Relaxed surfaces of Pr3Ni4Ga4 (Immm)

Miller indices refer to the conventional cell with roughly a = 4.1 Å, b = 4.2 Å, c = 24.0 Å. A slab's termination, or an adsorbate's site, needn't be the most stable one. Unless it was free, the lattice is the bulk crystal's, which may come from another functional.

A (107) slab with N added as an adsorbate (24 Ga, 1 N, 24 Ni and 18 Pr atoms), relaxed in RPBE with the first 34 atoms held:
67
Lattice="8.5928 0 0 -2.1482 19.0906 0 0 0 22.2725" pbc="T T F"
Ga -0.001 1.559 6.879
Ga 4.295 1.559 6.879
Ni -0.001 3.913 6.923
Ni 4.295 3.913 6.923
Ga 0.001 15.144 6.893
Ga 4.297 15.144 6.893
Ni 2.149 9.505 7.026
Ni 6.445 9.505 7.026
Pr -0.003 7.187 7.232
Pr 4.294 7.187 7.232
Ga 2.147 4.832 7.42
Ga 6.443 4.832 7.42
Pr 2.149 12.815 7.359
Pr 6.446 12.815 7.359
Ga 0 10.361 7.456
Ga 4.297 10.361 7.456
Pr -0.001 18.323 7.456
Pr 4.296 18.323 7.456
Ni 2.149 16.017 7.68
Ni 6.446 16.017 7.68
Ni 2.147 2.393 7.788
Ni 6.444 2.393 7.788
Ni 0 0.919 9.226
Ni 4.296 0.919 9.226
Ni 2.148 6.476 9.344
Ni 6.445 6.476 9.344
Ga 0 12.098 9.54
Ga 4.296 12.098 9.54
Ga 2.148 17.623 9.622
Ga 6.445 17.623 9.622
Pr 0 4.076 9.726
Pr 4.296 4.076 9.726
Pr 2.148 9.668 9.886
Pr 6.445 9.668 9.886
Ga 2.151 1.755 10.104
Ga 6.442 1.759 10.104
Pr 0 15.227 10.055
Pr 4.296 15.226 10.056
Ga -0.001 7.3 10.272
Ga 4.296 7.188 10.402
Ni 0 18.453 10.522
Ni 4.296 18.457 10.515
Ni 2.146 12.634 10.702
Ni 6.446 12.623 10.706
Ni 2.148 16.944 11.982
Ni 6.448 16.921 11.983
Ni 2.184 3.303 12.069
Ni 6.407 3.307 12.067
Pr 0.002 0.989 12.256
Pr 4.298 0.992 12.283
Ga -0.001 9.158 12.271
Ga 4.296 9.046 12.369
Ga 2.15 14.519 12.379
Ga 6.441 14.502 12.38
Ni 2.159 10.045 12.637
Ni 6.432 10.05 12.633
Pr 1.995 6.562 12.672
Pr 6.595 6.562 12.675
Pr 0.004 12.222 12.679
Pr 4.293 12.193 12.671
Ga 4.295 4.212 12.85
Ni -0.004 15.449 12.835
Ni 4.298 15.447 12.84
Ga -0.004 17.796 12.871
Ga 4.304 17.793 12.862
Ga 0 4.004 13.099
N -0.001 5.862 13.485

A (107) slab with N added as an adsorbate (24 Ga, 1 N, 24 Ni and 18 Pr atoms), relaxed in RPBE with the first 34 atoms held:
67
Lattice="8.5928 0 0 -2.1482 19.0906 0 0 0 22.2725" pbc="T T F"
Ga -0.001 1.559 6.879
Ga 4.295 1.559 6.879
Ni -0.001 3.913 6.923
Ni 4.295 3.913 6.923
Ga 0.001 15.144 6.893
Ga 4.297 15.144 6.893
Ni 2.149 9.505 7.026
Ni 6.445 9.505 7.026
Pr -0.003 7.187 7.232
Pr 4.294 7.187 7.232
Ga 2.147 4.832 7.42
Ga 6.443 4.832 7.42
Pr 2.149 12.815 7.359
Pr 6.446 12.815 7.359
Ga 0 10.361 7.456
Ga 4.297 10.361 7.456
Pr -0.001 18.323 7.456
Pr 4.296 18.323 7.456
Ni 2.149 16.017 7.68
Ni 6.446 16.017 7.68
Ni 2.147 2.393 7.788
Ni 6.444 2.393 7.788
Ni 0 0.919 9.226
Ni 4.296 0.919 9.226
Ni 2.148 6.476 9.344
Ni 6.445 6.476 9.344
Ga 0 12.098 9.54
Ga 4.296 12.098 9.54
Ga 2.148 17.623 9.622
Ga 6.445 17.623 9.622
Pr 0 4.076 9.726
Pr 4.296 4.076 9.726
Pr 2.148 9.668 9.886
Pr 6.445 9.668 9.886
Ga 2.146 1.776 10.117
Ga 6.447 1.78 10.118
Pr 0.038 15.226 10.106
Pr 4.253 15.225 10.108
Ga 4.298 7.203 10.347
Ga -0.002 7.198 10.353
Ni 6.445 12.91 10.448
Ni -0.01 18.479 10.507
Ni 4.307 18.486 10.494
Ni 2.148 12.462 10.746
Ni 2.145 16.837 11.987
Ni 6.448 16.999 11.968
Ni 2.148 3.349 12.081
Ni 6.445 3.336 12.08
Pr 4.296 1.007 12.276
Pr -0.001 1.068 12.301
Ga 0.134 9.01 12.386
Ga 4.162 9.011 12.389
Ga 6.443 14.613 12.377
Pr 2.153 6.484 12.465
Pr 6.44 6.609 12.519
Ni 2.148 10.329 12.545
Pr -0.214 12.163 12.713
Pr 4.507 12.164 12.714
N 2.147 12.259 12.701
Ga 2.144 14.361 12.723
Ni 6.445 9.631 12.808
Ga 0.02 17.778 12.829
Ga 4.276 17.776 12.811
Ga -0.02 4.233 12.88
Ga 4.315 4.194 12.883
Ni 0.018 15.418 12.87
Ni 4.273 15.415 12.872

A (107) slab with N added as an adsorbate (24 Ga, 1 N, 24 Ni and 18 Pr atoms), relaxed in RPBE with the first 34 atoms held:
67
Lattice="8.5928 0 0 -2.1482 19.0906 0 0 0 22.2725" pbc="T T F"
Ga -0.001 1.559 6.879
Ga 4.295 1.559 6.879
Ni -0.001 3.913 6.923
Ni 4.295 3.913 6.923
Ga 0.001 15.144 6.893
Ga 4.297 15.144 6.893
Ni 2.149 9.505 7.026
Ni 6.445 9.505 7.026
Pr -0.003 7.187 7.232
Pr 4.294 7.187 7.232
Ga 2.147 4.832 7.42
Ga 6.443 4.832 7.42
Pr 2.149 12.815 7.359
Pr 6.446 12.815 7.359
Ga 0 10.361 7.456
Ga 4.297 10.361 7.456
Pr -0.001 18.323 7.456
Pr 4.296 18.323 7.456
Ni 2.149 16.017 7.68
Ni 6.446 16.017 7.68
Ni 2.147 2.393 7.788
Ni 6.444 2.393 7.788
Ni 0 0.919 9.226
Ni 4.296 0.919 9.226
Ni 2.148 6.476 9.344
Ni 6.445 6.476 9.344
Ga 0 12.098 9.54
Ga 4.296 12.098 9.54
Ga 2.148 17.623 9.622
Ga 6.445 17.623 9.622
Pr 0 4.076 9.726
Pr 4.296 4.076 9.726
Pr 2.148 9.668 9.886
Pr 6.445 9.668 9.886
Ga 2.148 1.776 10.132
Ga 6.445 1.77 10.13
Pr 0.001 15.222 10.067
Pr 4.293 15.224 10.062
Ga 0 7.255 10.295
Ga 4.296 7.268 10.297
Ni 0.001 18.468 10.499
Ni 4.296 18.458 10.514
Ni 2.153 12.601 10.703
Ni 6.44 12.586 10.715
Ni 2.156 16.89 11.968
Ni 6.439 16.881 11.973
Ni 2.143 3.335 12.11
Ni 6.449 3.332 12.11
Pr 0.001 0.875 12.27
Pr 4.297 0.904 12.284
N -0.001 7.084 12.414
Ga 4.301 8.995 12.425
Ga 2.146 14.471 12.381
Ga 6.443 14.461 12.383
Pr 2.188 6.445 12.495
Pr 6.404 6.441 12.493
Ga -0.003 9.072 12.518
Ni 2.184 10.089 12.59
Ni 6.41 10.107 12.582
Pr 0.006 12.164 12.651
Pr 4.289 12.18 12.71
Ga 0.006 17.728 12.832
Ga 0 3.912 12.943
Ga 4.296 3.981 12.903
Ni -0.004 15.385 12.861
Ni 4.297 15.393 12.854
Ga 4.293 17.738 12.858

A (107) slab with N added as an adsorbate (24 Ga, 1 N, 24 Ni and 18 Pr atoms), relaxed in RPBE with the first 34 atoms held:
67
Lattice="8.5928 0 0 -2.1482 19.0906 0 0 0 22.2725" pbc="T T F"
Ga -0.001 1.559 6.879
Ga 4.295 1.559 6.879
Ni -0.001 3.913 6.923
Ni 4.295 3.913 6.923
Ga 0.001 15.144 6.893
Ga 4.297 15.144 6.893
Ni 2.149 9.505 7.026
Ni 6.445 9.505 7.026
Pr -0.003 7.187 7.232
Pr 4.294 7.187 7.232
Ga 2.147 4.832 7.42
Ga 6.443 4.832 7.42
Pr 2.149 12.815 7.359
Pr 6.446 12.815 7.359
Ga 0 10.361 7.456
Ga 4.297 10.361 7.456
Pr -0.001 18.323 7.456
Pr 4.296 18.323 7.456
Ni 2.149 16.017 7.68
Ni 6.446 16.017 7.68
Ni 2.147 2.393 7.788
Ni 6.444 2.393 7.788
Ni 0 0.919 9.226
Ni 4.296 0.919 9.226
Ni 2.148 6.476 9.344
Ni 6.445 6.476 9.344
Ga 0 12.098 9.54
Ga 4.296 12.098 9.54
Ga 2.148 17.623 9.622
Ga 6.445 17.623 9.622
Pr 0 4.076 9.726
Pr 4.296 4.076 9.726
Pr 2.148 9.668 9.886
Pr 6.445 9.668 9.886
Pr 0.016 15.208 10.048
Pr 4.279 15.208 10.047
Ga 2.149 1.776 10.12
Ga 6.444 1.775 10.12
Ga -0.002 7.203 10.353
Ga 4.297 7.203 10.352
Ni 0.002 18.477 10.482
Ni 4.294 18.477 10.486
Ni 2.149 12.58 10.648
Ni 6.445 12.473 10.757
Ni 6.444 16.838 11.958
Ni 2.151 16.913 11.955
Ni 2.146 3.244 12.134
Ni 6.445 3.256 12.133
N 2.149 11.249 12.074
Pr 0.004 0.949 12.29
Pr 4.293 0.947 12.296
Ga 6.444 14.4 12.344
Ga 2.148 14.498 12.348
Pr 6.443 6.274 12.415
Pr 2.148 6.397 12.475
Ga -0.075 8.726 12.612
Ga 4.371 8.728 12.606
Ni 6.445 9.962 12.569
Ni 2.148 9.573 12.792
Pr 0.033 12.042 12.76
Pr 4.264 12.044 12.761
Ni -0.014 15.35 12.822
Ni 4.31 15.353 12.82
Ga -0.011 17.703 12.8
Ga 4.309 17.707 12.806
Ga 0.014 4.039 12.944
Ga 4.281 4.034 12.945

A (107) slab (24 Ga, 24 Ni and 18 Pr atoms), relaxed in RPBE with the first 34 atoms held:
66
Lattice="8.5928 0 0 -2.1482 19.0906 0 0 0 22.2725" pbc="T T F"
Ga -0.001 1.559 6.879
Ga 4.295 1.559 6.879
Ni -0.001 3.913 6.923
Ni 4.295 3.913 6.923
Ga 0.001 15.144 6.893
Ga 4.297 15.144 6.893
Ni 2.149 9.505 7.026
Ni 6.445 9.505 7.026
Pr -0.003 7.187 7.232
Pr 4.294 7.187 7.232
Ga 2.147 4.832 7.42
Ga 6.443 4.832 7.42
Pr 2.149 12.815 7.359
Pr 6.446 12.815 7.359
Ga 0 10.361 7.456
Ga 4.297 10.361 7.456
Pr -0.001 18.323 7.456
Pr 4.296 18.323 7.456
Ni 2.149 16.017 7.68
Ni 6.446 16.017 7.68
Ni 2.147 2.393 7.788
Ni 6.444 2.393 7.788
Ni 0 0.919 9.226
Ni 4.296 0.919 9.226
Ni 2.148 6.476 9.344
Ni 6.445 6.476 9.344
Ga 0 12.098 9.54
Ga 4.296 12.098 9.54
Ga 2.148 17.623 9.622
Ga 6.445 17.623 9.622
Pr 0 4.076 9.726
Pr 4.296 4.076 9.726
Pr 2.148 9.668 9.886
Pr 6.445 9.668 9.886
Ga 2.148 1.776 10.12
Ga 6.445 1.774 10.118
Pr 0.002 15.234 10.081
Pr 4.292 15.233 10.082
Ga 0 7.201 10.351
Ga 4.296 7.201 10.35
Ni -0.002 18.474 10.503
Ni 4.298 18.473 10.501
Ni 6.445 12.696 10.636
Ni 2.148 12.583 10.736
Ni 2.149 16.902 11.977
Ni 6.448 16.928 11.975
Ni 2.147 3.333 12.091
Ni 6.444 3.314 12.089
Pr -0.001 1.022 12.294
Pr 4.299 1.015 12.291
Ga 0.042 8.964 12.392
Ga 4.254 8.964 12.393
Ga 2.147 14.459 12.409
Ga 6.444 14.505 12.405
Pr 2.148 6.437 12.456
Pr 6.443 6.521 12.489
Ni 2.148 10.048 12.609
Pr -0.04 12.126 12.645
Pr 4.336 12.126 12.645
Ni 6.444 9.825 12.721
Ga 0.005 17.778 12.836
Ga 4.295 17.775 12.833
Ga -0.017 4.172 12.889
Ga 4.311 4.166 12.89
Ni 0.008 15.424 12.862
Ni 4.286 15.422 12.863
